Relaxed structures from a DFT study of the Σ9 (114)[1-10] symmetric tilt grain boundary in fcc Rh

They can include metastable forms and reference structures, such as a clean host or a free molecule. Learned potentials proposed many of the starting structures, and made any amorphous part.

One form of the boundary (Rh54), relaxed in r2SCAN:
{"group": "Pnnm", "cell": {"a": 11.402, "b": 24.504, "c": 2.687}, "sites": [["Rh", "2b", 0, 0, 0.5], ["Rh", "4g", 0.0006, 0.2474, 0], ["Rh", "4g", 0.0064, 0.6586, 0.5], ["Rh", "4g", 0.051, 0.0932, 0], ["Rh", "4g", 0.0538, 0.5687, 0], ["Rh", "4g", 0.1116, 0.8408, 0.5], ["Rh", "4g", 0.1164, 0.4796, 0.5], ["Rh", "4g", 0.1294, 0.1795, 0.5], ["Rh", "4g", 0.1646, 0.9399, 0], ["Rh", "4g", 0.1694, 0.3877, 0], ["Rh", "4g", 0.1869, 0.7232, 0.5], ["Rh", "4g", 0.1948, 0.2941, 0.5], ["Rh", "4g", 0.2168, 0.0326, 0.5], ["Rh", "4g", 0.2202, 0.6196, 0.5]]}

One form of the boundary (Rh56), relaxed in r2SCAN:
{"group": "Pnma", "cell": {"a": 25.414, "b": 2.687, "c": 11.402}, "sites": [["Rh", "4c", 0.0124, 0.25, 0.8055], ["Rh", "4c", 0.0239, 0.75, 0.4164], ["Rh", "4c", 0.0432, 0.25, 0.0261], ["Rh", "4c", 0.0661, 0.75, 0.6397], ["Rh", "4c", 0.0747, 0.25, 0.2512], ["Rh", "4c", 0.1008, 0.75, 0.8574], ["Rh", "4c", 0.1139, 0.25, 0.4718], ["Rh", "4c", 0.1266, 0.75, 0.0872], ["Rh", "4c", 0.1612, 0.25, 0.6938], ["Rh", "4c", 0.1615, 0.75, 0.2997], ["Rh", "4c", 0.1839, 0.25, 0.9369], ["Rh", "4c", 0.2044, 0.75, 0.5033], ["Rh", "4c", 0.2263, 0.75, 0.1195], ["Rh", "4c", 0.2484, 0.75, 0.8077]]}

One form of the boundary (Rh54), relaxed in r2SCAN:
{"group": "Pmmn", "origin": 2, "cell": {"a": 2.687, "b": 24.764, "c": 11.402}, "sites": [["Rh", "2a", 0.25, 0.25, 0.1567], ["Rh", "2b", 0.25, 0.75, 0.2507], ["Rh", "2b", 0.25, 0.75, 0.6165], ["Rh", "4e", 0.25, 0.0132, 0.6922], ["Rh", "4e", 0.25, 0.0451, 0.4723], ["Rh", "4e", 0.25, 0.0769, 0.2536], ["Rh", "4e", 0.25, 0.114, 0.0303], ["Rh", "4e", 0.25, 0.1578, 0.7992], ["Rh", "4e", 0.25, 0.1961, 0.5703], ["Rh", "4e", 0.25, 0.5245, 0.9153], ["Rh", "4e", 0.25, 0.566, 0.1409], ["Rh", "4e", 0.25, 0.6038, 0.3648], ["Rh", "4e", 0.25, 0.6375, 0.5847], ["Rh", "4e", 0.25, 0.6648, 0.7992], ["Rh", "4e", 0.25, 0.7005, 0.0263]]}

The boundary's supercell (Rh216), relaxed in r2SCAN:
216
Lattice="10.7498 0 0 5.3749 11.4019 0 0 0 24.5042" pbc="T T T"
Rh 2.014 2.849 0.485
Rh 4.701 2.849 0.485
Rh 7.389 2.848 0.484
Rh 10.076 2.848 0.484
Rh 6.045 9.875 0.986
Rh 8.733 9.875 0.986
Rh 11.42 9.875 0.985
Rh 14.108 9.875 0.986
Rh 4.702 5.32 1.284
Rh 7.389 5.32 1.284
Rh 10.076 5.32 1.283
Rh 12.764 5.32 1.284
Rh 0.67 0.971 1.956
Rh 3.358 0.972 1.956
Rh 6.045 0.971 1.956
Rh 8.732 0.971 1.956
Rh 4.701 7.934 2.169
Rh 7.389 7.935 2.169
Rh 10.076 7.935 2.169
Rh 12.764 7.934 2.169
Rh 3.358 3.43 2.768
Rh 6.045 3.428 2.768
Rh 8.732 3.429 2.767
Rh 11.42 3.43 2.767
Rh 7.388 10.478 3.239
Rh 10.075 10.478 3.239
Rh 12.763 10.478 3.24
Rh 15.45 10.478 3.239
Rh 3.358 6.035 3.415
Rh 6.045 6.035 3.415
Rh 8.732 6.036 3.415
Rh 11.42 6.036 3.414
Rh 2.014 1.571 4.39
Rh 4.701 1.571 4.387
Rh 7.389 1.571 4.393
Rh 10.077 1.572 4.386
Rh 6.044 8.474 4.372
Rh 8.731 8.474 4.371
Rh 11.419 8.474 4.371
Rh 14.107 8.474 4.371
Rh 4.701 4.318 4.883
Rh 7.389 4.318 4.882
Rh 10.077 4.318 4.882
Rh 12.764 4.318 4.883
Rh 6.045 10.768 5.534
Rh 8.732 10.769 5.534
Rh 11.419 10.767 5.535
Rh 14.108 10.767 5.535
Rh 3.358 6.417 5.952
Rh 6.045 6.417 5.952
Rh 8.733 6.417 5.951
Rh 11.421 6.417 5.952
Rh 8.733 2.856 6.549
Rh 11.42 2.856 6.549
Rh 3.358 2.857 6.55
Rh 6.046 2.857 6.55
Rh 4.701 8.556 6.674
Rh 7.389 8.555 6.674
Rh 10.077 8.555 6.674
Rh 12.764 8.556 6.674
Rh 2.014 0.719 7.268
Rh 4.701 0.719 7.269
Rh 7.389 0.718 7.268
Rh 10.076 0.718 7.268
Rh 4.702 5.071 7.69
Rh 7.39 5.069 7.688
Rh 10.077 5.069 7.687
Rh 12.765 5.07 7.688
Rh 6.046 10.022 8.337
Rh 8.733 10.023 8.337
Rh 11.421 10.023 8.338
Rh 14.108 10.023 8.338
Rh 6.046 7.276 8.835
Rh 8.733 7.274 8.832
Rh 11.42 7.278 8.834
Rh 14.108 7.275 8.833
Rh 2.016 2.777 8.851
Rh 4.703 2.777 8.852
Rh 7.391 2.776 8.852
Rh 10.079 2.776 8.851
Rh 2.016 0.338 9.806
Rh 4.704 0.338 9.807
Rh 7.391 0.338 9.807
Rh 10.079 0.338 9.807
Rh 3.36 4.78 9.984
Rh 6.048 4.78 9.984
Rh 8.735 4.78 9.984
Rh 11.422 4.78 9.983
Rh 4.703 9.134 10.453
Rh 7.39 9.134 10.453
Rh 10.078 9.135 10.453
Rh 12.765 9.134 10.453
Rh 3.36 2.237 11.054
Rh 6.048 2.237 11.054
Rh 8.736 2.237 11.054
Rh 11.423 2.237 11.054
Rh 4.704 6.676 11.264
Rh 7.392 6.676 11.265
Rh 10.079 6.676 11.265
Rh 12.766 6.676 11.265
Rh 6.048 11.025 11.938
Rh 8.735 11.025 11.937
Rh 11.423 11.025 11.938
Rh 14.11 11.025 11.938
Rh 2.016 4.178 12.237
Rh 4.704 4.178 12.237
Rh 7.392 4.178 12.237
Rh 10.079 4.178 12.237
Rh 6.048 8.554 12.736
Rh 8.736 8.554 12.737
Rh 11.423 8.553 12.737
Rh 14.111 8.553 12.737
Rh 2.017 1.527 13.238
Rh 4.704 1.526 13.238
Rh 7.392 1.526 13.238
Rh 10.08 1.527 13.238
Rh 3.361 6.082 13.536
Rh 6.049 6.082 13.535
Rh 8.736 6.082 13.536
Rh 11.423 6.082 13.536
Rh 7.393 10.431 14.208
Rh 10.08 10.431 14.208
Rh 12.767 10.43 14.208
Rh 15.455 10.431 14.208
Rh 3.361 3.468 14.421
Rh 6.048 3.467 14.421
Rh 8.736 3.467 14.421
Rh 11.423 3.468 14.421
Rh 4.705 7.972 15.019
Rh 7.392 7.973 15.019
Rh 10.08 7.974 15.02
Rh 12.767 7.972 15.02
Rh 0.674 0.924 15.491
Rh 3.362 0.923 15.492
Rh 6.049 0.924 15.491
Rh 8.736 0.923 15.491
Rh 4.705 5.366 15.666
Rh 7.392 5.366 15.667
Rh 10.079 5.367 15.667
Rh 12.767 5.367 15.667
Rh 2.018 2.927 16.623
Rh 4.705 2.928 16.623
Rh 7.393 2.927 16.624
Rh 10.08 2.928 16.624
Rh 6.048 9.83 16.639
Rh 8.736 9.83 16.645
Rh 11.424 9.83 16.639
Rh 14.111 9.831 16.642
Rh 3.361 7.083 17.135
Rh 6.048 7.084 17.134
Rh 8.735 7.084 17.134
Rh 11.424 7.084 17.135
Rh 2.017 0.635 17.787
Rh 4.705 0.635 17.787
Rh 7.392 0.633 17.786
Rh 10.079 0.634 17.786
Rh 4.704 4.985 18.204
Rh 7.392 4.985 18.204
Rh 10.079 4.985 18.204
Rh 12.766 4.985 18.204
Rh 4.704 8.545 18.802
Rh 7.392 8.546 18.801
Rh 10.079 8.544 18.802
Rh 12.766 8.545 18.802
Rh 3.361 2.846 18.926
Rh 6.048 2.847 18.926
Rh 8.736 2.846 18.926
Rh 11.423 2.846 18.926
Rh 6.048 10.683 19.52
Rh 8.736 10.684 19.521
Rh 11.423 10.683 19.521
Rh 14.111 10.683 19.52
Rh 3.36 6.332 19.94
Rh 6.047 6.333 19.939
Rh 8.735 6.332 19.94
Rh 11.423 6.331 19.942
Rh 2.016 1.379 20.59
Rh 4.704 1.379 20.59
Rh 7.391 1.379 20.589
Rh 10.079 1.379 20.59
Rh 2.017 4.127 21.085
Rh 4.704 4.124 21.086
Rh 7.392 4.128 21.084
Rh 10.079 4.125 21.087
Rh 6.046 8.626 21.103
Rh 8.734 8.626 21.104
Rh 11.421 8.625 21.104
Rh 14.109 8.625 21.103
Rh 6.046 11.064 22.059
Rh 8.734 11.064 22.059
Rh 11.421 11.063 22.059
Rh 14.108 11.063 22.058
Rh 4.703 6.621 22.235
Rh 7.389 6.622 22.236
Rh 10.077 6.622 22.236
Rh 12.765 6.622 22.237
Rh 3.359 2.268 22.706
Rh 6.046 2.267 22.705
Rh 8.734 2.267 22.705
Rh 11.422 2.268 22.705
Rh 4.702 9.165 23.306
Rh 7.389 9.165 23.306
Rh 10.077 9.165 23.306
Rh 12.765 9.165 23.306
Rh 3.358 4.726 23.517
Rh 6.046 4.726 23.517
Rh 8.733 4.726 23.517
Rh 11.421 4.726 23.517
Rh 2.014 0.377 24.19
Rh 4.702 0.377 24.19
Rh 7.39 0.377 24.189
Rh 10.077 0.377 24.19
Rh 6.045 7.224 24.489
Rh 8.733 7.224 24.489
Rh 11.42 7.224 24.489
Rh 14.109 7.224 24.489

The cleaved cell (Rh54, net moment 1.4 μB), relaxed in r2SCAN:
54
Lattice="2.6874 0 0 0 11.4019 0 0 0 37.5042" pbc="T T F"
Rh 0.673 5.939 6.709
Rh 0.673 3.213 7.588
Rh 2.017 7.87 7.903
Rh 2.017 0.867 8.162
Rh 2.017 5.309 8.785
Rh 0.673 9.904 9.099
Rh 2.017 2.844 9.778
Rh 0.673 7.308 10.107
Rh 2.017 0.301 10.622
Rh 0.673 4.765 11.015
Rh 2.017 9.202 11.43
Rh 0.673 2.216 11.958
Rh 2.017 6.677 12.324
Rh 0.673 11.077 12.839
Rh 2.017 4.142 13.249
Rh 0.673 8.586 13.713
Rh 2.017 1.557 14.185
Rh 0.673 6.075 14.559
Rh 2.017 10.458 15.15
Rh 0.673 3.476 15.428
Rh 2.017 7.985 15.987
Rh 0.673 0.941 16.442
Rh 2.017 5.366 16.691
Rh 2.017 2.935 17.623
Rh 0.673 9.838 17.589
Rh 0.673 7.096 18.123
Rh 2.017 0.627 18.731
Rh 2.017 5.004 19.224
Rh 2.017 8.548 19.796
Rh 0.673 2.859 19.918
Rh 0.673 10.693 20.472
Rh 0.673 6.315 20.981
Rh 2.017 1.376 21.564
Rh 2.017 4.145 22.127
Rh 0.673 8.631 22.083
Rh 0.673 11.065 23.015
Rh 2.017 6.651 23.277
Rh 0.673 2.281 23.683
Rh 2.017 9.173 24.282
Rh 0.673 4.755 24.558
Rh 2.017 0.362 25.146
Rh 0.673 7.274 25.55
Rh 2.017 2.874 25.962
Rh 0.673 9.843 26.481
Rh 2.017 5.375 26.831
Rh 0.673 0.957 27.357
Rh 2.017 7.886 27.779
Rh 0.673 3.462 28.195
Rh 2.017 10.457 28.682
Rh 0.673 6.031 29.126
Rh 2.017 1.619 29.642
Rh 0.673 8.559 29.932
Rh 2.017 4.136 30.309
Rh 0.673 11.105 30.795

The cleaved cell (Rh54), relaxed in r2SCAN:
54
Lattice="2.6874 0 0 0 11.4019 0 0 0 37.5042" pbc="T T F"
Rh 0.673 6.055 6.954
Rh 0.673 10.472 7.335
Rh 0.673 3.411 7.794
Rh 2.017 1.124 8.131
Rh 2.017 8.02 8.057
Rh 2.017 5.386 9.035
Rh 0.673 9.758 9.626
Rh 2.017 2.872 10.009
Rh 0.673 7.294 10.368
Rh 2.017 0.348 10.708
Rh 0.673 4.787 11.262
Rh 2.017 9.186 11.782
Rh 0.673 2.204 12.173
Rh 2.017 6.67 12.606
Rh 0.673 11.085 13.078
Rh 2.017 4.132 13.487
Rh 0.673 8.579 14.036
Rh 2.017 1.56 14.41
Rh 0.673 6.062 14.825
Rh 2.017 10.461 15.396
Rh 0.673 3.471 15.673
Rh 2.017 7.979 16.284
Rh 0.673 0.945 16.685
Rh 2.017 5.358 16.956
Rh 0.673 9.839 17.843
Rh 2.017 2.929 17.87
Rh 0.673 7.081 18.405
Rh 2.017 0.612 18.975
Rh 2.017 4.989 19.488
Rh 2.017 8.543 20.064
Rh 0.673 2.844 20.162
Rh 0.673 10.687 20.733
Rh 0.673 6.323 21.235
Rh 2.017 1.372 21.81
Rh 2.017 4.145 22.364
Rh 0.673 8.636 22.363
Rh 0.673 11.063 23.269
Rh 2.017 6.654 23.529
Rh 0.673 2.279 23.923
Rh 2.017 9.186 24.576
Rh 0.673 4.753 24.792
Rh 2.017 0.369 25.396
Rh 0.673 7.269 25.808
Rh 2.017 2.867 26.193
Rh 0.673 9.855 26.766
Rh 2.017 5.352 27.066
Rh 0.673 0.939 27.615
Rh 2.017 7.886 28.014
Rh 0.673 3.477 28.424
Rh 2.017 10.502 29.039
Rh 0.673 6.025 29.359
Rh 2.017 1.624 29.761
Rh 0.673 8.557 30.125
Rh 2.017 4.132 30.551
